Relaxed structures: C2/m ZnV2O6(001) on P42/mbc PdSe(100)

5 cells of ZnV2O6(001) on 1 of PdSe(100), with [1-30] along [001]; the film is strained by +4.5% and −2.7% in the plane and −1.4% along its normal. The learned potential PET-MAD placed the film on the substrate, for up to three pairs of terminations. DFT then relaxed up to 6 Å on each side of the interface, with the rest of the substrate held and the rest of the film rigid, and the same atoms of each slab alone.

The interface (120 O, 48 Pd, 48 Se, 40 V and 20 Zn atoms), relaxed in r2SCAN+rVV10:
276
Lattice="7.0256 0 0 0 11.6486 0 0 0 60.48" pbc="T T F"
Se 1.671 4.368 7.037
Se 5.366 4.371 7.038
Pd 0.004 2.457 7.218
Se 1.613 9.214 7.301
Se 5.416 9.216 7.301
Pd 1.483 6.805 7.633
Pd 5.555 6.807 7.634
Pd 3.52 2.9 7.733
Pd 3.514 10.689 7.766
Se 1.907 1.091 8.086
Se 5.128 1.085 8.085
Pd 0.005 4.519 8.935
Pd 0.001 9.864 9.069
Se 1.946 7.097 9.952
Se 5.078 7.098 9.952
Pd 3.512 9.012 10.197
Pd 1.729 1.302 10.53
Pd 5.3 1.301 10.529
Pd 3.514 5.29 10.475
Se 1.612 3.756 10.633
Se 5.418 3.758 10.63
Se 1.7 10.524 10.72
Se 5.325 10.523 10.72
Pd -0.001 7.308 11.398
Pd 0 4.311 12.391
Se 1.756 1.124 12.99
Se 5.269 1.124 12.99
Se 1.581 7.888 13.146
Se 5.444 7.888 13.146
Pd 1.756 10.335 13.18
Pd 5.269 10.335 13.18
Pd 3.513 6.35 13.379
Pd 3.513 2.697 13.525
Se 1.932 4.544 13.929
Se 5.094 4.544 13.929
Pd 0 1.66 14.563
Pd 0 7.484 14.992
Se 1.932 10.368 15.626
Se 5.094 10.368 15.626
Pd 3.513 8.522 16.03
Pd 3.513 0.525 16.176
Se 1.581 2.063 16.409
Se 5.444 2.063 16.409
Pd 1.756 4.51 16.376
Pd 5.269 4.51 16.376
Se 1.756 6.948 16.566
Se 5.269 6.948 16.566
Pd 0 10.135 17.164
Pd 0 1.513 18.215
Se 1.756 4.7 18.814
Se 5.269 4.7 18.814
Pd 1.756 7.138 19.004
Pd 5.269 7.138 19.004
Se 1.581 9.585 18.97
Se 5.444 9.585 18.97
Pd 3.513 11.123 19.203
Pd 3.513 3.127 19.35
Se 1.932 1.281 19.753
Se 5.094 1.281 19.753
Pd 0 4.165 20.387
Pd 0 9.989 20.817
Se 1.932 7.105 21.451
Se 5.094 7.105 21.451
Pd 3.513 8.951 21.854
Pd 3.513 5.299 22.001
Pd 1.756 1.314 22.2
Pd 5.269 1.314 22.2
Se 1.581 3.761 22.233
Se 5.444 3.761 22.233
Se 1.756 10.525 22.39
Se 5.269 10.525 22.39
Pd 0 7.338 22.989
Pd 0.006 4.315 24.05
Se 1.842 1.098 24.615
Se 5.37 1.119 24.665
Se 1.595 7.857 24.802
Se 5.447 7.859 24.794
Pd 1.804 10.295 24.797
Pd 5.339 10.304 24.818
Pd 3.532 6.345 25.026
Pd 3.579 2.672 25.226
Se 1.965 4.551 25.509
Se 5.135 4.55 25.636
Pd 0.146 1.689 26.231
Pd 7.012 7.404 26.623
Se 5.128 10.289 27.242
Se 2.047 10.371 27.193
Pd 3.649 0.611 27.61
Se 1.845 2.197 27.921
Pd 2.039 4.605 27.888
Pd 3.533 8.496 27.851
Pd 5.215 4.406 28.041
Se 5.59 2.019 28.073
Se 5.356 6.843 28.33
Se 1.608 7.016 28.38
Pd 0.145 9.905 28.559
O 2.435 4.577 29.855
O 5.821 9.12 30.06
O 3.111 10.847 30.14
O 5.133 3.902 30.166
O 0.475 1.223 30.391
V 0.044 7.815 30.424
V 6.419 2.699 30.841
V 1.957 0.426 30.916
V 3.694 4.741 30.915
V 4.531 10.085 30.921
O 1.299 8.709 31.038
O 3.965 6.373 31.204
O 2.99 1.621 31.316
O 0.455 3.832 31.373
O 5.482 11.266 31.563
O 6.553 6.892 31.657
O 5.653 2.178 32.188
O 3.991 9.137 32.164
O 1.492 11.248 32.313
O 3.167 4.086 32.407
Zn 4.805 6.872 32.867
Zn 2.05 9.181 32.879
Zn 3.776 2.173 33.006
Zn 1.309 4.246 33.019
Zn 6.653 11.368 33.045
O 1.401 2.357 33.647
O 5.472 4.938 33.598
O 2.683 7.248 33.589
O 0 9.437 33.584
O 4.012 0.261 33.679
O 1.235 5.277 34.609
O 5.402 7.619 34.579
O 6.784 0.599 34.717
O 4.053 2.947 34.745
O 2.592 9.904 34.675
V 5.058 4.284 35.039
V 2.218 6.597 35.044
V 0.815 1.876 35.114
V 6.421 8.876 35.051
V 3.581 11.211 35.093
O 6.624 3.268 35.46
O 3.766 5.605 35.493
O 0.936 7.869 35.525
O 5.196 10.208 35.466
O 2.32 0.862 35.595
O 4.608 0.752 36.377
O 1.798 3.082 36.377
O 6.013 5.412 36.377
O 3.203 7.741 36.377
O 0.392 10.071 36.377
V 3.341 2.105 36.808
V 0.531 4.434 36.808
V 4.746 6.764 36.808
V 1.936 9.094 36.808
V 6.151 11.424 36.808
O 0.145 1.084 37.203
O 4.36 3.414 37.203
O 1.55 5.744 37.203
O 5.765 8.073 37.203
O 2.955 10.403 37.203
O 2.888 1.485 38.28
O 0.077 3.814 38.28
O 4.293 6.144 38.28
O 1.482 8.474 38.28
O 5.698 10.804 38.28
Zn 0.736 1.772 38.911
Zn 4.952 4.101 38.911
Zn 2.141 6.431 38.911
Zn 6.357 8.761 38.911
Zn 3.546 11.09 38.911
O 5.601 2.068 39.539
O 2.791 4.398 39.539
O 7.006 6.728 39.539
O 4.196 9.057 39.539
O 1.386 11.387 39.539
O 4.131 0.138 40.619
O 1.321 2.468 40.619
O 5.536 4.798 40.619
O 2.726 7.127 40.619
O 6.941 9.457 40.619
V 5.149 1.45 41.012
V 2.339 3.78 41.012
V 6.554 6.11 41.012
V 3.744 8.439 41.012
V 0.934 10.769 41.012
O 6.695 0.47 41.443
O 3.885 2.8 41.443
O 1.074 5.13 41.443
O 5.29 7.459 41.443
O 2.48 9.789 41.443
O 1.935 0.341 42.285
O 6.15 2.671 42.285
O 3.34 5 42.285
O 0.53 7.33 42.285
O 4.745 9.66 42.285
V 0.668 1.693 42.716
V 4.884 4.023 42.716
V 2.074 6.353 42.716
V 6.289 8.682 42.716
V 3.479 11.012 42.716
O 4.498 0.673 43.112
O 1.687 3.003 43.112
O 5.903 5.332 43.112
O 3.093 7.662 43.112
O 0.282 9.992 43.112
O 0.215 1.073 44.188
O 4.43 3.403 44.188
O 1.62 5.733 44.188
O 5.835 8.063 44.188
O 3.025 10.392 44.188
Zn 5.089 1.36 44.82
Zn 2.279 3.69 44.82
Zn 6.494 6.02 44.82
Zn 3.684 8.349 44.82
Zn 0.874 10.679 44.82
O 2.929 1.657 45.447
O 0.118 3.987 45.447
O 4.334 6.316 45.447
O 1.524 8.646 45.447
O 5.739 10.976 45.447
O 5.674 2.057 46.527
O 2.864 4.386 46.527
O 0.053 6.716 46.527
O 4.269 9.046 46.527
O 1.458 11.375 46.527
V 2.477 1.039 46.921
V 6.692 3.369 46.921
V 3.882 5.698 46.921
V 1.071 8.028 46.921
V 5.287 10.358 46.921
O 4.022 0.059 47.351
O 1.212 2.389 47.351
O 5.427 4.718 47.351
O 2.617 7.048 47.351
O 6.833 9.378 47.351
O 3.478 2.259 48.194
O 0.668 4.589 48.194
O 4.883 6.919 48.194
O 2.073 9.248 48.194
O 6.288 11.578 48.194
V 5.015 1.247 48.641
V 2.205 3.576 48.641
V 6.42 5.906 48.641
V 3.61 8.236 48.641
V 0.8 10.566 48.641
O 1.837 0.213 49.034
O 6.052 2.543 49.034
O 3.242 4.873 49.034
O 0.432 7.203 49.034
O 4.647 9.532 49.034
O 4.514 0.662 50.093
O 1.704 2.991 50.093
O 5.919 5.321 50.093
O 3.109 7.651 50.093
O 0.299 9.981 50.093
Zn 2.446 0.771 50.761
Zn 6.662 3.101 50.761
Zn 3.852 5.431 50.761
Zn 1.041 7.761 50.761
Zn 5.257 10.09 50.761
O 0.335 1.171 51.483
O 4.55 3.501 51.483
O 1.74 5.831 51.483
O 5.955 8.161 51.483
O 3.145 10.49 51.483
O 2.987 1.611 52.401
O 0.177 3.941 52.401
O 4.392 6.271 52.401
O 1.582 8.601 52.401
O 5.797 10.93 52.401
V 6.824 0.462 52.884
V 4.014 2.791 52.884
V 1.203 5.121 52.884
V 5.419 7.451 52.884
V 2.608 9.78 52.884
O 5.462 1.846 53.453
O 2.652 4.176 53.453
O 6.867 6.506 53.453
O 4.057 8.835 53.453
O 1.247 11.165 53.453

The strained slab of C2/m ZnV2O6(001) alone (120 O, 40 V and 20 Zn atoms), relaxed in r2SCAN+rVV10:
180
Lattice="7.0256 0 0 0 11.6486 0 0 0 38.4" pbc="T T F"
O 6.657 7.104 7.029
O 2.365 3.958 7.421
O 4.125 5.999 7.407
O 4.563 8.946 7.36
V 5.287 7.314 7.786
O 2.776 11.29 7.84
O 0.466 1.621 8.046
O 5.028 3.347 8.013
V 3.621 4.519 8.189
V 3.969 10.091 8.509
V 1.813 0.759 8.782
V 6.397 2.779 8.891
O 5.255 10.857 9.222
O 2.865 1.869 9.43
O 0.226 4.066 9.461
O 5.571 7.241 9.456
O 3.068 9.281 9.662
O 3.228 4.853 9.871
O 1.141 11.481 10.041
O 5.795 1.896 10.215
Zn 1.588 4.357 10.785
Zn 4.544 6.539 10.848
Zn 6.212 11.528 10.793
Zn 1.731 9.72 10.903
Zn 3.96 1.996 10.967
O 2.809 7.148 11.537
O 6.907 9.538 11.489
O 4.145 0.101 11.564
O 1.383 2.514 11.57
O 5.455 4.903 11.553
O 1.278 5.25 12.501
O 5.41 7.601 12.541
O 6.829 0.602 12.568
O 4.017 2.939 12.601
O 2.574 9.917 12.646
V 0.813 1.895 12.98
V 5.051 4.251 12.99
V 2.22 6.578 12.967
V 6.402 8.858 12.964
V 3.612 11.187 13.048
O 2.38 0.876 13.44
O 6.598 3.241 13.412
O 0.952 7.883 13.391
O 5.172 10.184 13.448
O 3.773 5.562 13.457
O 4.622 0.746 14.29
O 1.812 3.075 14.29
O 6.027 5.405 14.29
O 3.217 7.735 14.29
O 0.406 10.065 14.29
V 3.355 2.098 14.721
V 0.545 4.428 14.721
V 4.76 6.758 14.721
V 1.95 9.087 14.721
V 6.165 11.417 14.721
O 0.159 1.078 15.116
O 4.374 3.408 15.116
O 1.564 5.737 15.116
O 5.779 8.067 15.116
O 2.969 10.397 15.116
O 2.901 1.478 16.193
O 0.091 3.808 16.193
O 4.306 6.138 16.193
O 1.496 8.467 16.193
O 5.712 10.797 16.193
Zn 0.75 1.765 16.824
Zn 4.965 4.095 16.824
Zn 2.155 6.425 16.824
Zn 6.371 8.754 16.824
Zn 3.56 11.084 16.824
O 5.615 2.062 17.451
O 2.805 4.391 17.451
O 7.02 6.721 17.451
O 4.21 9.051 17.451
O 1.4 11.381 17.451
O 4.145 0.132 18.532
O 1.335 2.461 18.532
O 5.55 4.791 18.532
O 2.74 7.121 18.532
O 6.955 9.45 18.532
V 5.163 1.444 18.925
V 2.353 3.774 18.925
V 6.568 6.103 18.925
V 3.758 8.433 18.925
V 0.948 10.763 18.925
O 6.709 0.464 19.355
O 3.899 2.793 19.355
O 1.088 5.123 19.355
O 5.304 7.453 19.355
O 2.493 9.783 19.355
O 1.949 0.334 20.198
O 6.164 2.664 20.198
O 3.354 4.994 20.198
O 0.544 7.324 20.198
O 4.759 9.653 20.198
V 0.682 1.687 20.629
V 4.898 4.017 20.629
V 2.087 6.346 20.629
V 6.303 8.676 20.629
V 3.493 11.006 20.629
O 4.512 0.667 21.024
O 1.701 2.996 21.024
O 5.917 5.326 21.024
O 3.106 7.656 21.024
O 0.296 9.986 21.024
O 0.229 1.067 22.101
O 4.444 3.397 22.101
O 1.634 5.726 22.101
O 5.849 8.056 22.101
O 3.039 10.386 22.101
Zn 5.103 1.354 22.732
Zn 2.293 3.684 22.732
Zn 6.508 6.013 22.732
Zn 3.698 8.343 22.732
Zn 0.888 10.673 22.732
O 2.942 1.651 23.36
O 0.132 3.98 23.36
O 4.348 6.31 23.36
O 1.537 8.64 23.36
O 5.753 10.969 23.36
O 5.688 2.05 24.44
O 2.877 4.38 24.44
O 0.067 6.71 24.44
O 4.283 9.039 24.44
O 1.472 11.369 24.44
V 2.49 1.032 24.833
V 6.706 3.362 24.833
V 3.896 5.692 24.833
V 1.085 8.022 24.833
V 5.301 10.351 24.833
O 4.036 0.052 25.263
O 1.226 2.382 25.263
O 5.441 4.712 25.263
O 2.631 7.042 25.263
O 6.846 9.371 25.263
O 3.492 2.253 26.106
O 0.682 4.583 26.106
O 4.897 6.912 26.106
O 2.087 9.242 26.106
O 6.302 11.572 26.106
V 5.029 1.24 26.553
V 2.219 3.57 26.553
V 6.434 5.9 26.553
V 3.624 8.229 26.553
V 0.814 10.559 26.553
O 1.851 0.207 26.947
O 6.066 2.537 26.947
O 3.256 4.866 26.947
O 0.446 7.196 26.947
O 4.661 9.526 26.947
O 4.528 0.655 28.006
O 1.718 2.985 28.006
O 5.933 5.315 28.006
O 3.123 7.644 28.006
O 0.313 9.974 28.006
Zn 2.46 0.765 28.673
Zn 6.676 3.095 28.673
Zn 3.865 5.424 28.673
Zn 1.055 7.754 28.673
Zn 5.271 10.084 28.673
O 0.349 1.165 29.395
O 4.564 3.495 29.395
O 1.754 5.824 29.395
O 5.969 8.154 29.395
O 3.159 10.484 29.395
O 3.001 1.605 30.313
O 0.19 3.935 30.313
O 4.406 6.264 30.313
O 1.596 8.594 30.313
O 5.811 10.924 30.313
V 6.838 0.455 30.796
V 4.027 2.785 30.796
V 1.217 5.115 30.796
V 5.433 7.444 30.796
V 2.622 9.774 30.796
O 5.476 1.84 31.366
O 2.666 4.17 31.366
O 6.881 6.499 31.366
O 4.071 8.829 31.366
O 1.261 11.159 31.366

The interface (120 O, 48 Pd, 48 Se, 40 V and 20 Zn atoms), relaxed in r2SCAN+rVV10:
276
Lattice="7.0256 0 0 0 11.6486 0 0 0 60.48" pbc="T T F"
Se 1.78 7.218 6.954
Se 5.25 7.223 6.951
Pd 0.002 9.276 7.2
Pd 3.514 8.939 7.489
Se 1.684 3.9 7.748
Se 5.345 3.899 7.747
Pd 3.518 5.539 7.807
Pd 2.09 1.53 7.891
Pd 4.935 1.529 7.893
Se 1.841 10.659 7.888
Se 5.189 10.658 7.887
Pd 0.001 7.146 8.719
Pd 0 4.352 9.508
Se 1.779 1.137 10.253
Se 5.246 1.135 10.255
Se 1.63 7.893 10.397
Se 5.395 7.891 10.397
Pd 1.884 10.357 10.354
Pd 5.144 10.355 10.354
Pd 3.512 6.336 10.619
Pd 3.512 2.723 10.73
Se 1.898 4.541 11.12
Se 5.126 4.541 11.122
Pd 0 1.66 11.763
Pd 0 7.484 12.192
Se 1.932 10.368 12.827
Se 5.094 10.368 12.827
Pd 3.513 8.522 13.23
Pd 3.513 0.525 13.377
Se 1.581 2.063 13.609
Se 5.444 2.063 13.609
Pd 1.756 4.51 13.576
Pd 5.269 4.51 13.576
Se 1.756 6.948 13.766
Se 5.269 6.948 13.766
Pd 0 10.135 14.365
Pd 0 1.513 15.415
Se 1.756 4.7 16.014
Se 5.269 4.7 16.014
Pd 1.756 7.138 16.204
Pd 5.269 7.138 16.204
Se 1.581 9.585 16.17
Se 5.444 9.585 16.17
Pd 3.513 11.123 16.403
Pd 3.513 3.127 16.55
Se 1.932 1.281 16.953
Se 5.094 1.281 16.953
Pd 0 4.165 17.587
Pd 0 9.989 18.017
Se 1.932 7.105 18.651
Se 5.094 7.105 18.651
Pd 3.513 8.951 19.054
Pd 3.513 5.299 19.201
Pd 1.756 1.314 19.4
Pd 5.269 1.314 19.4
Se 1.581 3.761 19.434
Se 5.444 3.761 19.434
Se 1.756 10.525 19.59
Se 5.269 10.525 19.59
Pd 0 7.338 20.189
Pd 0 4.311 21.239
Se 1.756 1.124 21.838
Se 5.269 1.124 21.838
Se 1.581 7.888 21.995
Se 5.444 7.888 21.995
Pd 1.756 10.335 22.028
Pd 5.269 10.335 22.028
Pd 3.513 6.35 22.227
Pd 3.513 2.697 22.374
Se 1.932 4.544 22.777
Se 5.094 4.544 22.777
Pd 0 1.66 23.412
Pd 7.003 7.506 23.863
Se 5.081 10.329 24.512
Se 1.864 10.37 24.527
Pd 3.445 8.529 24.939
Pd 3.507 0.512 24.98
Se 1.631 2.089 25.186
Se 5.405 2.067 25.189
Pd 1.756 4.535 25.244
Pd 5.145 4.512 25.183
Se 5.213 6.948 25.369
Se 1.669 6.967 25.494
Pd 6.949 10.083 26.164
Pd 0.023 1.453 26.897
Se 5.025 4.699 27.557
Se 1.721 4.673 27.699
Pd 4.814 7.172 27.717
Pd 2.028 7.119 27.875
Se 5.303 9.517 27.86
Pd 3.48 11.112 27.886
Se 1.592 9.532 28.04
Pd 3.434 2.975 28.124
Se 5.202 1.207 28.43
Se 1.822 1.158 28.549
Pd 6.782 3.645 28.703
O 3.471 7.201 29.479
O 0.944 3.413 30.438
O 5.651 5.788 30.457
O 6.449 10.754 30.458
V 0.947 9.942 30.584
O 3.713 1.222 30.719
V 4.429 7.012 30.904
V 5.25 0.392 31.104
V 2.515 2.525 31.054
V 6.992 4.814 31.153
O 5.078 8.495 31.322
O 2.033 10.944 31.291
O 3.518 3.796 31.362
O 1.094 5.939 31.486
O 6.271 1.578 31.564
O 0.935 8.604 31.551
O 3.563 6.504 32.269
O 1.925 1.974 32.503
O 4.724 11.215 32.466
O 6.322 4.226 32.557
Zn 1.681 7.155 32.827
Zn 4.092 4.524 33.075
Zn 5.222 9.259 33.076
Zn 2.64 11.51 33.077
Zn 6.934 2.291 33.182
O 0.601 0.056 33.712
O 4.692 2.497 33.739
O 2.066 4.657 33.742
O 6.136 7.225 33.672
O 3.259 9.457 33.677
O 1.84 7.547 34.707
O 6.04 9.87 34.729
O 3.226 0.543 34.797
O 4.675 5.257 34.76
O 0.427 2.876 34.882
V 5.709 6.556 35.102
V 4.234 1.855 35.185
V 1.472 4.191 35.189
V 2.835 8.84 35.179
V 0.031 11.159 35.161
O 5.819 0.846 35.577
O 0.224 5.551 35.559
O 4.399 7.875 35.584
O 1.583 10.14 35.633
O 2.997 3.158 35.668
O 1.031 0.698 36.478
O 5.246 3.028 36.478
O 2.436 5.358 36.478
O 6.651 7.687 36.478
O 3.841 10.017 36.478
V 6.789 2.051 36.909
V 3.979 4.38 36.909
V 1.169 6.71 36.909
V 5.384 9.04 36.909
V 2.574 11.37 36.909
O 3.593 1.03 37.304
O 0.783 3.36 37.304
O 4.998 5.69 37.304
O 2.188 8.02 37.304
O 6.403 10.349 37.304
O 6.336 1.431 38.381
O 3.526 3.761 38.381
O 0.715 6.09 38.381
O 4.931 8.42 38.381
O 2.121 10.75 38.381
Zn 4.185 1.718 39.012
Zn 1.374 4.047 39.012
Zn 5.59 6.377 39.012
Zn 2.78 8.707 39.012
Zn 6.995 11.037 39.012
O 2.024 2.014 39.64
O 6.239 4.344 39.64
O 3.429 6.674 39.64
O 0.619 9.003 39.64
O 4.834 11.333 39.64
O 0.554 0.084 40.72
O 4.769 2.414 40.72
O 1.959 4.744 40.72
O 6.174 7.073 40.72
O 3.364 9.403 40.72
V 1.572 1.396 41.113
V 5.787 3.726 41.113
V 2.977 6.056 41.113
V 0.167 8.386 41.113
V 4.382 10.715 41.113
O 3.118 0.416 41.543
O 0.308 2.746 41.543
O 4.523 5.076 41.543
O 1.713 7.405 41.543
O 5.928 9.735 41.543
O 5.384 0.287 42.386
O 2.573 2.617 42.386
O 6.789 4.946 42.386
O 3.978 7.276 42.386
O 1.168 9.606 42.386
V 4.117 1.639 42.817
V 1.307 3.969 42.817
V 5.522 6.299 42.817
V 2.712 8.629 42.817
V 6.927 10.958 42.817
O 0.921 0.619 43.212
O 5.136 2.949 43.212
O 2.326 5.279 43.212
O 6.541 7.608 43.212
O 3.731 9.938 43.212
O 3.663 1.02 44.289
O 0.853 3.349 44.289
O 5.068 5.679 44.289
O 2.258 8.009 44.289
O 6.473 10.338 44.289
Zn 1.512 1.306 44.92
Zn 5.727 3.636 44.92
Zn 2.917 5.966 44.92
Zn 0.107 8.296 44.92
Zn 4.322 10.625 44.92
O 6.377 1.603 45.548
O 3.567 3.933 45.548
O 0.757 6.262 45.548
O 4.972 8.592 45.548
O 2.162 10.922 45.548
O 2.097 2.002 46.628
O 6.312 4.332 46.628
O 3.502 6.662 46.628
O 0.691 8.992 46.628
O 4.907 11.321 46.628
V 5.925 0.985 47.021
V 3.115 3.315 47.021
V 0.305 5.644 47.021
V 4.52 7.974 47.021
V 1.71 10.304 47.021
O 0.445 0.005 47.452
O 4.66 2.335 47.452
O 1.85 4.664 47.452
O 6.066 6.994 47.452
O 3.255 9.324 47.452
O 6.926 2.205 48.294
O 4.116 4.535 48.294
O 1.306 6.865 48.294
O 5.521 9.194 48.294
O 2.711 11.524 48.294
V 1.438 1.193 48.742
V 5.653 3.522 48.742
V 2.843 5.852 48.742
V 0.033 8.182 48.742
V 4.248 10.512 48.742
O 5.285 0.159 49.135
O 2.475 2.489 49.135
O 6.69 4.819 49.135
O 3.88 7.149 49.135
O 1.07 9.478 49.135
O 0.937 0.608 50.194
O 5.152 2.938 50.194
O 2.342 5.267 50.194
O 6.557 7.597 50.194
O 3.747 9.927 50.194
Zn 5.895 0.717 50.861
Zn 3.085 3.047 50.861
Zn 0.275 5.377 50.861
Zn 4.49 7.707 50.861
Zn 1.68 10.036 50.861
O 3.783 1.117 51.583
O 0.973 3.447 51.583
O 5.188 5.777 51.583
O 2.378 8.107 51.583
O 6.594 10.436 51.583
O 6.435 1.557 52.501
O 3.625 3.887 52.501
O 0.815 6.217 52.501
O 5.03 8.547 52.501
O 2.22 10.876 52.501
V 3.247 0.408 52.984
V 0.436 2.737 52.984
V 4.652 5.067 52.984
V 1.841 7.397 52.984
V 6.057 9.726 52.984
O 1.885 1.792 53.554
O 6.1 4.122 53.554
O 3.29 6.452 53.554
O 0.48 8.781 53.554
O 4.695 11.111 53.554
